Relaxed structures: amorphous SiO2/HfO2 with an oxide layer of 50% Cs and 50% Zr

Each slab has the added oxide between SiO2 below and HfO2 above. Learned potentials melted, quenched and relaxed it. DFT then relaxed only its middle, for up to 12 steps.

A slab (Cs4Hf24O106Si24Zr4), relaxed in r2SCAN:
162
Lattice="10.5 0 0 0 10.5 0 0 0 30" pbc="T T F"
O 5.676 0.878 5.333
O 5.989 3.707 5.465
O 4.788 8.552 5.549
O 7.83 5.786 5.74
O 5.156 6.067 6.095
Si 5.959 2.256 6.215
Si 6.423 5.077 6.241
O -0.001 6.681 6.188
O 2.629 6.923 6.227
Si 5.198 10.013 6.152
Si 4.192 7.309 6.455
O 2.158 2.069 6.609
O 1.403 4.589 6.604
Si 8.938 6.659 6.595
O 8.448 8.192 6.588
O 8.978 0.225 6.823
O 7.445 2.252 6.838
O 3.774 10.405 6.821
Si 1.363 6.176 6.928
O 10.113 2.678 7.131
O 6.44 9.789 7.173
O 4.737 2.256 7.315
Si 1.163 3.161 7.291
Si 3.377 1.341 7.405
Si 8.837 1.728 7.436
Si 8.029 9.513 7.381
O 6.666 4.734 7.835
O 8.926 6.031 8.106
O 4.245 7.67 8.052
O 1.363 6.406 8.555
O 6.693 7.176 8.676
O 1.645 3.34 8.847
Si 7.486 5.762 8.789
Cs 0.917 9.443 8.819
O 2.813 1.052 8.902
O 8.643 1.626 9.043
O 8.263 9.516 8.991
Si 5.213 7.354 9.293
Si 2.56 2.424 9.835
Si 8.152 0.344 9.947
O 4.781 5.956 10.038
O 3.882 3.324 10.15
Si 1.218 6.322 10.204
O 7.729 5.331 10.306
O 5.252 8.578 10.389
O 6.615 0.399 10.458
O 10.335 5.516 10.488
O 2.337 5.281 10.732
Si 3.863 4.837 10.815
O 1.36 7.738 10.854
O 1.829 1.825 11.116
O 9.153 10.318 11.113
Si 8.972 5.874 11.24
O 8.892 7.494 11.332
Si 5.941 9.709 11.374
Si 8.784 8.96 11.988
O 10.278 2.985 12.208
O 7.167 9.077 12.255
O 4.192 4.717 12.394
O 4.854 10.27 12.421
Si 1.123 2.187 12.545
O 8.848 5.138 12.659
O 7.745 2.622 12.978
Si 9.036 3.559 13.115
O 4.57 2.288 13.189
O 9.787 9.047 13.234
O 0.842 0.759 13.272
O 2.127 3.181 13.348
Cs 2.614 8.082 13.384
Si 3.71 3.606 13.522
Si 4.838 0.796 13.761
Si 10.412 10.256 14.166
O 6.239 0.743 14.529
O 3.603 0.318 14.683
O 9.359 3.439 14.688
O 9.176 0.513 14.864
Zr 7.698 2.122 15.031
O 3.85 4.252 14.978
Cs 6.358 8.242 15.232
O 0.637 9.576 15.432
O 6.628 3.703 15.69
Cs 0.941 4.623 16.176
Zr 5.058 4.123 16.645
Hf 3.191 0.388 16.682
Zr 9.727 10.424 16.901
O 1.222 1.127 17.048
O 8.289 1.538 16.967
O 4.363 2.06 16.982
O 8.428 8.887 17.039
O 4.178 9.184 17.039
O 5.015 6.087 17.168
Hf 4.37 7.55 18.447
O 6.135 3.571 18.6
O 2.604 6.191 18.594
O 9.93 6.323 18.594
O 2.823 3.42 18.736
O 9.915 3.427 18.688
Hf 8.345 7.726 18.747
O 10.183 8.916 18.719
O 2.994 0.838 18.778
O 6.298 0.929 18.792
O 9.818 0.936 18.786
O 6.33 8.292 18.802
O 2.6 8.675 18.841
Hf 8.052 2.048 18.969
Hf 1.142 2.072 18.987
Hf 4.608 2.068 19.138
Hf 1.084 7.374 19.242
O 7.847 5.918 19.831
O 4.674 5.933 20.025
Hf 9.773 4.781 20.129
Hf 2.819 4.821 20.186
Zr 6.284 9.917 20.218
Hf 6.266 4.782 20.27
Hf 2.891 9.98 20.336
Hf 9.896 10.108 20.367
O 8.079 0.649 20.485
O 1.15 0.7 20.482
O 4.621 0.65 20.627
O 8.059 3.433 20.633
O 1.028 5.892 20.596
O 8.257 8.624 20.584
O 1.077 3.402 20.675
O 4.563 3.417 20.734
O 4.535 8.637 20.651
O 1.05 8.659 20.839
O 2.831 4.54 22.381
O 6.329 4.543 22.381
O 9.822 4.544 22.382
O 2.83 9.79 22.382
O 6.33 9.793 22.383
O 9.823 9.795 22.383
O 2.835 2.014 22.573
O 6.335 2.017 22.579
O 9.834 2.018 22.579
O 2.836 7.264 22.575
O 6.336 7.267 22.579
O 9.834 7.269 22.579
Hf 1.085 3.131 22.865
Hf 4.585 3.131 22.866
Hf 8.083 3.134 22.868
Hf 1.085 8.38 22.866
Hf 4.586 8.381 22.867
Hf 8.084 8.384 22.87
Hf 2.835 0.545 23.966
Hf 6.335 0.546 23.968
Hf 9.834 0.548 23.968
Hf 2.835 5.794 23.964
Hf 6.335 5.794 23.967
Hf 9.834 5.797 23.967
O 1.081 4.501 24.334
O 4.584 4.5 24.337
O 8.08 4.504 24.34
O 1.081 9.752 24.335
O 4.585 9.751 24.338
O 8.08 9.755 24.343
O 1.087 1.692 24.392
O 4.583 1.693 24.393
O 8.086 1.696 24.394
O 1.087 6.942 24.391
O 4.584 6.942 24.393
O 8.086 6.945 24.395

A slab (Cs4Hf24O106Si24Zr4), relaxed in r2SCAN:
162
Lattice="10.5 0 0 0 10.5 0 0 0 30" pbc="T T F"
O 8.543 4.627 5.347
O 1.223 1.496 5.378
O 0.797 4.043 5.371
O 10.306 6.548 5.369
O 5.775 4.204 5.608
O 3.434 2.932 5.662
O 0.224 9.252 5.707
Si 10.056 5 5.851
Si 1.808 2.898 5.987
Si 1.114 0.074 6.16
Si 7.151 4.893 6.171
O 6.842 6.506 6.203
O 2.092 7.518 6.199
O 2.669 10.062 6.213
Si 0.482 7.724 6.251
O 4.549 8.046 6.509
Si 4.738 3.371 6.565
Si 3.081 8.616 6.847
Si 5.918 7.465 7.14
O 5.706 2.26 7.335
O 0.391 0.531 7.528
O 10.038 4.964 7.483
O 1.788 3.089 7.625
O 7.397 4.171 7.618
O 6.677 8.809 7.622
O 8.363 1.619 7.713
O 4.088 4.281 7.761
O 0.072 7.45 7.827
Si 7.131 2.637 8.102
Si 9.507 0.617 8.335
O 5.611 6.534 8.432
O 2.691 8.867 8.412
O 8.942 9.605 8.44
Si 2.647 4.184 8.497
O 1.87 5.605 8.487
Si 0.286 5.98 8.507
Cs 3.71 1.108 8.948
Si 7.537 9.067 8.968
O 10.036 1.24 9.703
O 6.872 2.542 9.704
O 7.59 7.631 9.707
Si 6.391 6.545 9.828
O 4.699 9.089 9.932
O 2.791 3.55 9.972
Si 3.168 8.71 9.962
O 6.852 10.095 10.003
O 10.338 5.956 10.054
O 7.159 5.263 10.395
O 5.125 6.755 10.796
O 2.033 8.605 10.98
Si 5.655 10.008 11.228
Si 10.15 1.659 11.255
Si 7.129 2.289 11.326
O 0.618 2.979 11.345
Si 2.199 3.288 11.502
O 4.128 0.043 11.646
Si 10.087 6.524 11.594
O 8.684 2.125 11.687
O 9.722 8.067 11.661
O 6.307 1.004 11.829
Si 7.381 5.141 12.017
O 0.108 0.442 12.157
O 6.826 3.621 12.249
O 2.629 4.623 12.247
O 2.822 2.035 12.26
O 8.962 5.498 12.253
O 5.892 8.748 12.292
Si 5.279 7.226 12.352
O 1.003 6.571 12.516
O 3.733 7.018 12.792
Zr 0.617 9.121 12.806
O 6.433 6.174 12.878
Si 3.426 0.676 12.974
Si 2.466 6.005 13.061
O 2.36 10.074 13.541
O 4.302 0.944 14.277
O 10.308 8.924 14.51
Cs 7.514 0.595 14.599
O 2.464 5.763 14.615
O 4.594 8.157 15.3
Zr 3.534 10.001 15.71
O 7.848 8.6 15.987
Cs 0.811 3.159 16.224
Hf 3.16 6.866 16.181
O 2.105 8.514 16.248
Zr 9.786 8.812 16.516
O 5.299 10.192 16.649
Hf 6.091 8.391 16.84
O 2.487 0.739 16.906
O 9.499 0.275 16.969
Cs 5.301 2.481 17.245
O 2.131 5.579 17.26
O 4.892 6.604 17.288
O 9.601 7.046 17.47
O 6.789 7.645 18.599
Hf 2.151 0.261 18.817
O 3.652 9.44 18.82
O 0.258 9.485 18.824
O 7.482 10.138 18.796
O 0.131 4.436 18.889
Hf 9.238 0.541 18.977
O 3.99 4.412 19.047
O 7.324 4.985 19.022
Hf 9.229 6.057 19.116
Zr 2.124 5.487 19.194
Hf 5.43 6.123 19.273
O 0.565 1.599 19.373
O 3.172 1.711 19.624
O 3.453 6.896 19.711
O 8.713 2.354 19.845
O 0.665 6.818 19.807
O 5.812 2.396 20.164
Hf 7.168 8.891 20.299
O 8.822 7.566 20.386
Hf 0.096 3.23 20.463
Hf 7.269 3.629 20.546
Hf 4.033 3.127 20.603
Hf 0.155 8.555 20.626
Hf 3.939 8.7 20.597
O 5.637 7.53 20.71
O 1.982 4.145 20.872
O 1.993 9.613 20.921
O 9.115 10.037 20.889
O 9.117 4.681 20.98
O 5.562 4.821 20.999
O 5.514 9.988 20.972
O 0.283 1.267 22.564
O 3.789 1.263 22.559
O 7.295 1.264 22.559
O 0.293 6.519 22.573
O 3.799 6.518 22.564
O 7.293 6.516 22.568
O 3.793 3.99 22.75
O 0.29 3.993 22.762
O 7.293 3.989 22.759
O 0.288 9.238 22.765
O 3.789 9.238 22.758
O 7.293 9.236 22.76
Hf 2.044 5.109 23.049
Hf 5.543 5.107 23.047
Hf 2.039 10.355 23.047
Hf 5.542 10.352 23.041
Hf 9.039 10.356 23.048
Hf 9.04 5.108 23.054
Hf 0.289 2.52 24.149
Hf 3.791 2.52 24.141
Hf 7.29 2.516 24.145
Hf 0.29 7.771 24.158
Hf 3.792 7.769 24.151
Hf 7.291 7.768 24.155
O 2.039 1.228 24.515
O 5.542 1.224 24.511
O 9.037 1.225 24.522
O 2.049 6.477 24.523
O 5.542 6.474 24.524
O 9.04 6.476 24.53
O 2.044 3.668 24.57
O 5.538 3.666 24.571
O 9.038 3.667 24.578
O 2.04 8.92 24.579
O 5.54 8.918 24.575
O 9.038 8.919 24.583

A slab (Cs4Hf24O106Si24Zr4), relaxed in r2SCAN:
162
Lattice="10.5 0 0 0 10.5 0 0 0 30" pbc="T T F"
O 4.267 8.167 5.3
O 4.216 2.88 5.428
O 5.078 5.465 5.353
O 3.462 0.288 5.542
O 9.48 2.924 5.74
O 1.594 2.156 5.822
O 6.843 3.628 5.792
O 1.657 8.867 5.939
Si 5.203 6.975 5.979
Si 3.259 9.254 6.05
Si 3.172 1.799 6.099
Si 5.261 3.991 6.053
O 6.788 7.422 6.081
O 10.28 0.239 6.175
O 8.656 5.58 6.262
O 9.494 8.159 6.311
Si 0.085 1.847 6.371
Si 8.335 3.964 6.367
Si 8.275 7.118 6.743
Si 0.212 9.227 6.662
O 4.516 6.729 7.418
O 3.715 9.208 7.62
O 3.427 1.845 7.71
O 4.916 3.97 7.665
O 8.313 3.641 7.947
O 0.013 2.103 7.972
Cs 1.676 4.722 8.264
O 0.502 9.185 8.28
O 8.092 7.309 8.363
Si 3.869 7.798 8.418
Si 4.4 2.756 8.638
Si 9.313 2.744 8.841
O 2.362 7.375 8.846
O 5.733 1.923 9.033
O 10.428 6.921 9.394
Si 1.019 8.115 9.431
O 8.241 1.704 9.616
Si 8.848 7.06 9.762
O 4.684 8.06 9.761
O 3.814 3.171 10.037
O 10.079 3.522 10.031
Si 6.793 2.191 10.24
O 5.92 5.892 10.316
O 8.485 5.656 10.398
O 8.418 8.27 10.729
O 7.097 3.655 10.81
Si 4.824 6.917 10.905
O 3.443 6.098 11.015
O 1.163 8.593 10.956
Si 7.135 5.211 11.14
O 1.739 4.245 11.18
O 5.765 1.758 11.481
Si 4.313 2.548 11.511
Si 0.308 3.516 11.533
O 0.641 1.955 11.835
O 3.253 1.442 11.885
Si 2.918 4.961 12.055
O 5.208 7.569 12.302
Si 8.767 8.248 12.344
O 4.161 3.907 12.386
Si 0.795 9.032 12.537
O 9.602 6.925 12.634
O 9.738 9.528 12.59
Si 1.856 1.358 12.735
O 6.996 5.688 12.674
O 10.166 4.271 12.771
O 1.749 10.266 12.78
O 7.441 8.31 13.242
O 2.319 5.595 13.363
Si 6.352 7.061 13.407
O 1.076 8.053 13.799
Zr 0.41 5.936 13.861
O 2.065 1.995 14.145
Cs 4.301 9.744 14.334
O 5.825 6.896 14.842
Cs 5.715 4.062 15.536
O 2.295 3.952 15.835
O 0.38 6.246 15.759
O 1.918 10.226 15.867
Zr 0.961 8.528 16.036
Zr 2.078 1.812 16.22
Cs 7.481 10.187 16.237
O 2.668 7.39 16.276
O 3.895 2.05 17.047
O 0.357 2.264 17.045
O 9.907 9.123 16.953
Zr 2.207 5.293 17.08
O 4.807 8.904 17.059
O 4.418 5.975 17.188
Si 3.999 7.547 17.188
O 0.91 4.592 18.469
O 0.774 7.496 18.628
O 5.943 0.545 18.721
O 8.687 0.565 18.7
O 5.941 3.951 18.748
O 3.356 4.213 18.735
O 3.401 7.627 18.754
O 0.693 0.404 18.872
Hf 10.021 2.171 18.859
O 8.878 4.032 18.859
O 8.699 7.466 18.882
O 3.438 0.423 19.017
Hf 4.673 2.192 18.974
O 5.866 7.467 19.007
Hf 10.002 9.253 19.059
Hf 9.965 5.856 19.224
Hf 4.831 9.37 19.207
Hf 4.907 5.646 19.259
Hf 7.389 0.579 20.319
O 0.97 2.437 20.27
Hf 7.419 3.905 20.335
Hf 2.1 4.117 20.336
Hf 2.035 0.527 20.372
Hf 7.354 7.521 20.395
Hf 2.094 7.567 20.365
O 6.228 2.246 20.544
O 0.961 9.201 20.601
O 6.281 9.341 20.614
O 3.481 2.385 20.714
O 6.344 5.656 20.664
O 0.946 5.84 20.666
O 8.777 2.228 20.776
O 3.535 5.809 20.79
O 3.517 9.178 20.834
O 8.778 9.301 20.752
O 8.796 5.769 20.85
O 2.375 0.53 22.47
O 7.625 0.527 22.471
O 2.375 4.028 22.472
O 7.622 4.029 22.472
O 2.375 7.529 22.469
O 7.625 7.525 22.469
O 4.902 0.529 22.671
O 10.155 0.526 22.67
O 4.902 4.032 22.67
O 10.152 4.024 22.671
O 4.903 7.53 22.668
O 10.153 7.527 22.668
Hf 3.792 2.28 22.955
Hf 9.042 2.275 22.956
Hf 3.791 5.781 22.955
Hf 9.042 5.776 22.954
Hf 3.792 9.278 22.955
Hf 9.043 9.277 22.955
Hf 1.131 0.525 24.058
Hf 6.377 0.528 24.057
Hf 1.128 4.024 24.057
Hf 6.377 4.029 24.058
Hf 1.127 7.525 24.056
Hf 6.38 7.527 24.056
O 2.426 2.276 24.428
O 7.673 2.277 24.427
O 2.426 5.779 24.428
O 7.676 5.78 24.429
O 2.426 9.277 24.428
O 7.675 9.28 24.426
O 5.232 2.281 24.483
O 10.485 2.274 24.482
O 5.235 5.781 24.482
O 10.485 5.775 24.48
O 5.234 9.278 24.482
O 10.485 9.275 24.482

A slab (Cs4Hf24O106Si24Zr4), relaxed in r2SCAN:
162
Lattice="10.5 0 0 0 10.5 0 0 0 30" pbc="T T F"
O 6.141 0.869 5.41
O 4.824 8.987 5.531
O 6.362 3.542 5.637
O 5.346 5.989 5.588
O 8.602 1.873 5.697
O 3.577 0.885 6.03
Si 7.016 2.098 6.037
Si 4.957 0.007 6.138
O 0.947 1.643 6.171
O 10.083 3.88 6.16
O 9.335 6.486 6.221
Si 5.143 7.518 6.198
O 1.465 5.712 6.264
Si 9.977 2.309 6.506
Si 5.979 4.816 6.566
Si 10.425 5.354 6.716
O 6.708 7.78 6.678
O 1.809 9.721 6.823
Si 2.174 0.802 6.851
Si 7.979 6.825 7.096
O 3.753 7.246 7.061
O 7.331 5.355 7.286
Si 2.366 6.455 7.415
O 6.782 2.084 7.65
O 5.356 10.391 7.736
O 5.014 4.557 7.847
O 1.222 7.476 7.96
O 9.706 1.882 8.052
Si 1.21 9.049 8.17
O 10.347 5.186 8.332
O 2.41 1.189 8.447
O 8.545 7.534 8.416
O 10.334 9.829 8.445
Si 6.513 0.741 8.507
O 2.702 5.34 8.542
O 7.905 10.429 8.525
Si 9.359 0.531 8.886
Si 4.13 4.897 9.163
O 2.131 9.409 9.497
Si 2.449 0.462 9.902
Si 10.377 5.018 9.925
O 6.049 1.164 9.972
O 5.047 5.833 10.11
Si 8.769 7.505 10.077
O 10.253 3.432 10.25
O 3.489 3.814 10.239
O 9.339 1.018 10.418
O 9.114 5.89 10.431
Cs 7.274 3.689 10.501
O 1.238 5.406 10.687
O 7.274 7.797 10.74
O 9.873 8.412 10.698
O 3.765 0.397 10.826
O 1.343 1.23 10.804
Si 10.463 2.04 11.036
Si 5.271 0.737 11.346
Si 2.431 4.495 11.351
Si 4.844 5.94 11.77
O 6.003 9.891 11.893
O 3.271 5.709 12.036
Si 6.417 8.323 11.996
O 5.015 7.516 12.07
O 5.381 1.903 12.42
Cs 1.791 8.148 12.384
O 9.982 2.235 12.528
O 1.953 3.491 12.459
O 5.719 4.876 12.568
Cs 9.35 9.937 13.338
O 7.141 8.058 13.399
Zr 5.135 3.333 13.945
Si 9.829 2.643 14.094
O 10.222 4.258 14.258
O 8.329 2.292 14.465
O 3.523 2.259 14.6
Zr 2.06 3.681 14.62
O 3.846 4.716 14.701
O 8.176 6.024 14.658
O 0.581 1.942 14.87
Si 7.335 7.395 14.91
Cs 4.466 9.822 15.134
Si 9.389 5.224 15.402
O 1.245 9.595 15.481
O 5.912 7.045 15.568
O 8.152 8.58 15.646
O 5.882 2.824 15.725
O 10.493 6.338 15.736
O 2.816 7.22 15.937
O 8.81 4.159 16.448
Zr 7.82 2.336 16.549
O 2.103 3.524 16.537
Hf 1.032 7.806 16.565
Hf 0.838 0.656 16.679
O 9.309 0.957 16.66
Hf 4.404 6.364 16.718
Zr 3.956 2.828 16.832
O 6.815 0.419 17.124
O 2.943 0.859 17.074
Hf 8.458 9.557 17.404
O 4.498 4.583 17.551
O 0.005 9.431 17.659
O 8.169 7.774 18.245
O 1.239 7.055 18.34
O 4.533 7.492 18.277
O 7.61 2.502 18.556
O 1.126 1.613 18.676
O 4.591 2.112 18.697
Hf 6.372 0.84 19.119
Hf 2.945 0.683 19.16
O 7.866 10.013 19.471
O 4.82 10.1 19.515
O 2.35 9.369 19.696
O 9.845 4.358 19.821
O 2.682 4.164 19.983
Hf 1.136 7.831 20.085
Hf 7.96 8.109 20.144
Hf 4.359 8.205 20.093
Hf 0.879 3.116 20.154
O 6.293 4.465 20.23
Hf 4.545 3.53 20.296
Hf 8.126 3.468 20.287
O 2.811 7.028 20.741
O 6.163 7.439 20.656
O 9.737 7.374 20.687
O 2.807 1.779 20.768
O 6.254 1.924 20.77
O 9.664 2.028 20.783
O 7.986 3.15 22.363
O 0.984 3.15 22.366
O 4.478 3.153 22.365
O 0.983 8.399 22.361
O 4.478 8.402 22.361
O 7.986 8.4 22.359
O 0.987 0.623 22.556
O 4.486 0.627 22.555
O 7.987 0.625 22.557
O 0.989 5.872 22.557
O 4.486 5.876 22.556
O 7.988 5.874 22.551
Hf 2.736 1.744 22.849
Hf 6.237 1.742 22.847
Hf 9.738 1.741 22.849
Hf 2.736 6.993 22.848
Hf 6.238 6.992 22.843
Hf 9.739 6.991 22.844
Hf 4.486 4.409 23.948
Hf 7.988 4.408 23.944
Hf 0.986 9.655 23.946
Hf 4.486 9.658 23.946
Hf 7.987 9.654 23.944
Hf 0.987 4.406 23.95
O 2.735 3.117 24.321
O 6.236 3.117 24.316
O 9.737 3.114 24.319
O 2.734 8.366 24.317
O 6.237 8.366 24.311
O 9.736 8.363 24.314
O 2.737 0.308 24.375
O 6.236 0.306 24.374
O 9.737 0.304 24.376
O 2.739 5.559 24.378
O 6.239 5.557 24.371
O 9.736 5.557 24.373

A slab (Cs4Hf24O106Si24Zr4), relaxed in r2SCAN:
162
Lattice="10.5 0 0 0 10.5 0 0 0 30" pbc="T T F"
O 1.266 4.502 5.272
O 9.204 5.132 5.449
O 0.423 7.21 5.38
O 2.024 1.841 5.597
O 6.231 4.824 5.637
O 7.524 7.031 5.705
O 1.295 9.807 5.665
Si 0.225 5.643 5.836
O 9.134 9.117 5.82
O 6.347 9.361 5.787
O 3.734 3.728 5.981
Si 7.704 5.474 6.043
Si 2.143 3.384 6.101
Si 0.193 8.676 6.105
O 3.873 10.435 6.189
Si 2.305 0.413 6.331
Si 7.675 8.526 6.267
Si 4.957 4.532 6.665
Si 5.14 9.681 6.862
O 4.251 5.845 7.304
O 0.579 5.734 7.43
O 1.551 3.405 7.643
O 7.866 5.01 7.592
O 4.654 8.32 7.601
O 0.396 8.59 7.697
O 2.048 0.667 7.914
O 5.615 3.677 7.882
O 7.579 8.41 7.893
O 5.914 10.472 8.064
O 7.849 2.363 8.331
Si 7.139 3.821 8.411
Si 4.088 7.032 8.391
Si 1.022 4.642 8.555
O 2.556 7.418 8.741
Si 7.001 9.549 8.887
Si 1.189 8.236 9.045
O 8.288 10.455 9.238
Si 1.963 0.609 9.527
O 10.2 4.705 9.532
Si 7.978 1.475 9.677
O 2.205 4.892 9.661
O 4.889 6.615 9.744
O 0.129 7.376 9.904
O 1.662 9.542 9.862
O 7.244 4.175 9.973
O 3.344 1.177 10.182
O 6.313 8.896 10.176
O 0.849 1.485 10.28
O 6.608 1.387 10.563
Si 10.127 5.995 10.554
O 9.036 2.03 10.709
O 8.593 6.169 11.064
Si 7.55 4.932 11.347
Si 2.149 4.977 11.31
Si 4.89 6.334 11.348
Si 10.251 1.239 11.482
Si 5.576 9.095 11.588
O 4.128 9.773 11.579
Si 3.68 0.844 11.737
O 0.73 5.713 11.729
O 6.054 5.325 11.826
O 3.394 5.936 11.777
O 2.24 3.601 12.062
O 10.074 10.305 12.05
Si 6.462 1.158 12.16
O 5.32 7.645 12.217
O 4.938 1.658 12.408
O 8.269 4.152 12.545
O 6.514 10.044 12.51
O 2.482 0.915 12.781
O 10.262 2.355 12.806
O 7.572 1.76 13.12
Si 8.765 2.852 13.383
Cs 2.002 8.566 13.519
Zr 1.924 2.593 13.795
Cs 8.752 8.59 13.879
O 8.778 3.108 14.941
O 2.966 3.761 14.93
O 0.793 2.498 15.409
O 2.951 10.254 15.689
O 9.029 0.119 16.049
Cs 6.052 4.381 16.252
Cs 5.946 10.327 16.315
Hf 9.542 1.983 16.501
Zr 1.926 3.752 16.754
O 1.181 5.55 17.039
O 0.786 8.287 17.117
O 8.053 8.161 17.324
Hf 2.384 9.622 17.328
O 7.918 2.523 17.54
O 0.729 0.378 17.61
O 3.593 2.985 17.66
O 4.015 8.405 17.709
Hf 9.642 9.482 17.652
O 0.367 2.935 17.83
Zr 0.763 6.75 18.621
O 9.217 0.575 18.925
O 2.78 0.435 19.026
O 9.401 5.716 18.973
O 2.719 5.824 19.107
O 5.922 6.324 19.139
Hf 7.936 7.367 19.121
O 5.856 1.167 19.198
O 9.782 8.206 19.292
Hf 0.6 1.563 19.371
Hf 3.99 2.093 19.377
Hf 4.081 7.385 19.353
Hf 7.848 1.974 19.475
O 2.058 8.258 19.639
O 6.999 8.876 19.91
O 2.105 2.92 20.038
O 9.694 2.814 20.233
O 7.389 3.819 20.198
O 4.528 3.72 20.435
Hf 9.329 4.72 20.7
O 4.388 8.841 20.698
Hf 2.614 4.708 20.764
Hf 5.986 5.096 20.765
Zr 2.554 9.858 20.815
Hf 5.967 10.255 20.786
O 0.729 5.596 20.984
O 0.946 0.594 21.125
O 4.129 0.859 21.237
O 7.793 6.14 21.192
O 7.517 0.961 21.257
O 4.178 6.113 21.259
O 5.98 4.844 22.885
O 9.477 4.848 22.882
O 2.477 4.853 22.882
O 2.472 10.098 22.882
O 5.978 10.095 22.887
O 9.468 10.098 22.885
O 2.477 2.123 23.083
O 5.978 2.119 23.09
O 9.475 2.123 23.086
O 2.475 7.375 23.068
O 5.974 7.369 23.075
O 9.472 7.372 23.072
Hf 0.724 1.008 23.371
Hf 4.225 1.008 23.378
Hf 7.726 1.006 23.379
Hf 0.723 6.258 23.36
Hf 4.223 6.256 23.366
Hf 7.724 6.253 23.366
Hf 2.477 3.594 24.468
Hf 5.979 3.591 24.472
Hf 9.479 3.594 24.47
Hf 2.473 8.839 24.461
Hf 5.975 8.836 24.466
Hf 9.473 8.837 24.464
O 0.726 4.883 24.833
O 4.224 4.882 24.837
O 7.729 4.881 24.84
O 0.72 10.128 24.836
O 4.22 10.127 24.84
O 7.723 10.125 24.845
O 0.728 2.442 24.899
O 4.226 2.442 24.904
O 7.728 2.44 24.907
O 0.725 7.687 24.887
O 4.221 7.687 24.892
O 7.724 7.685 24.892

A slab (Cs4Hf24O106Si24Zr4), relaxed in r2SCAN:
162
Lattice="10.5 0 0 0 10.5 0 0 0 30" pbc="T T F"
O 4.432 2.27 5.318
O 1.666 3.479 5.434
O 6.175 0.134 5.603
O 7.003 2.709 5.735
O 9.395 3.806 5.662
Si 5.783 1.675 6.045
O 8.606 9.774 5.986
Si 3.135 2.977 6.051
O 7.207 5.324 6.278
O 6.801 7.912 6.26
O 0.163 8.031 6.309
Si 0.353 3.848 6.386
Si 7.929 3.869 6.388
Si 7.053 9.508 6.429
O 0.58 0.2 6.543
O 3.737 4.37 6.616
Si 10.016 9.482 6.726
O 2.503 6.864 6.762
O 0.433 5.36 7.003
O 2.725 1.775 7.056
Si 6.63 6.561 7.164
Si 0.928 6.899 7.215
Si 3.577 5.791 7.361
Si 1.262 1.297 7.546
O 0.365 2.667 7.533
O 5.041 6.431 7.453
O 5.627 1.62 7.679
O 8.175 3.65 7.975
O 6.676 9.743 8.002
O 9.646 9.429 8.294
O 7.392 6.573 8.609
Si 6.426 0.661 8.737
O 2.892 5.455 8.793
O 0.65 7.372 8.771
O 1.536 0.612 8.974
O 7.923 1.244 8.999
Si 8.063 2.822 9.366
Si 10.15 8.473 9.489
O 6.616 3.177 10.138
Si 8.01 6.549 10.082
O 5.746 0.749 10.235
O 9.403 3.01 10.276
O 9.189 5.477 10.287
O 8.838 7.94 10.297
O 1.26 4.451 10.397
Si 2.592 5.412 10.354
Si 1.774 10.304 10.362
O 3.04 9.284 10.529
O 0.452 9.364 10.568
Si 10.189 4.334 10.851
O 4.1 5.058 10.958
O 6.729 6.309 11.023
O 2.202 6.812 11.042
Si 5.625 2.197 11.053
O 4.01 2.294 11.308
O 1.766 0.928 11.516
Si 5.273 5.954 11.677
Si 3.054 8.061 11.696
O 4.605 7.429 11.891
Si 2.812 1.856 12.341
O 10.249 4.411 12.456
O 6.205 2.411 12.561
O 2.021 3.144 12.897
O 5.698 5.096 12.984
O 2.517 8.531 13.073
Cs 10.403 9.654 13.541
O 3.337 0.952 13.585
Si 0.569 3.543 13.574
Si 6.22 3.678 13.664
Cs 5.924 9.745 13.679
O 10.196 2.26 13.97
O 7.74 3.803 14.188
O 5.268 3.436 14.906
O 0.874 4.453 14.898
O 8.131 0.512 15.168
Si 3.126 0.666 15.191
Cs 3.128 6.716 15.271
Zr 8.636 2.387 15.368
O 2.416 9.779 15.669
O 1.952 1.654 15.798
O 4.516 0.907 15.921
Cs 7.276 5.832 16.387
Hf 1.454 3.494 16.585
O 3.33 3.857 16.696
O 9.902 9.703 16.743
O 7.119 2.412 16.837
O 10.082 2.444 16.828
Zr 4.98 2.722 16.833
O 6.85 8.828 17.02
Zr 1.092 0.086 17.067
Zr 7.988 10.37 17.122
O 5.534 4.113 18.354
O 1.016 4.199 18.384
O 1.237 1.42 18.608
O 5.301 1.494 18.633
O 1.637 9.343 18.553
O 8.483 1.282 18.777
O 8.519 3.972 18.784
O 8.614 6.749 18.762
O 4.932 6.795 18.756
O 1.509 6.858 18.835
O 4.863 9.291 18.85
O 8.503 9.212 18.892
Hf 10.155 2.814 19.101
Hf 6.608 8.154 19.101
Hf 6.874 2.79 19.15
Hf 10.245 7.981 19.2
Hf 3.266 8.054 19.272
O 3.259 4.327 20.186
Hf 1.571 5.306 20.243
Hf 4.983 5.291 20.18
Hf 4.927 0.302 20.274
Hf 8.495 5.409 20.322
Hf 8.523 0.079 20.434
Hf 1.599 0.289 20.361
O 10.369 9.512 20.507
O 6.69 9.564 20.537
O 6.742 4.251 20.599
O 10.295 4.252 20.574
O 3.16 9.48 20.645
O 6.783 6.803 20.691
O 3.237 1.466 20.774
O 6.793 1.54 20.798
O 10.234 1.548 20.763
O 3.263 6.776 20.799
O 10.216 6.805 20.786
O 1.504 0.382 22.44
O 5.006 0.386 22.44
O 8.512 0.381 22.441
O 1.503 5.631 22.441
O 5.002 5.634 22.439
O 8.512 5.633 22.441
O 1.504 2.91 22.637
O 5.001 2.913 22.633
O 8.501 2.91 22.638
O 1.5 8.16 22.64
O 5 8.161 22.637
O 8.498 8.159 22.639
Hf 3.252 1.798 22.924
Hf 6.75 1.8 22.925
Hf 10.252 1.797 22.924
Hf 3.249 7.049 22.926
Hf 6.749 7.048 22.927
Hf 10.25 7.047 22.927
Hf 1.504 4.383 24.025
Hf 5.001 4.384 24.024
Hf 8.504 4.383 24.025
Hf 1.501 9.634 24.026
Hf 5.001 9.635 24.025
Hf 8.502 9.633 24.026
O 3.251 0.429 24.397
O 6.753 0.428 24.395
O 10.253 0.427 24.398
O 6.749 3.239 24.449
O 10.253 3.237 24.448
O 3.251 5.679 24.398
O 6.752 5.678 24.396
O 10.254 5.678 24.4
O 3.253 3.238 24.45
O 3.252 8.489 24.451
O 6.747 8.487 24.453
O 10.249 8.487 24.45
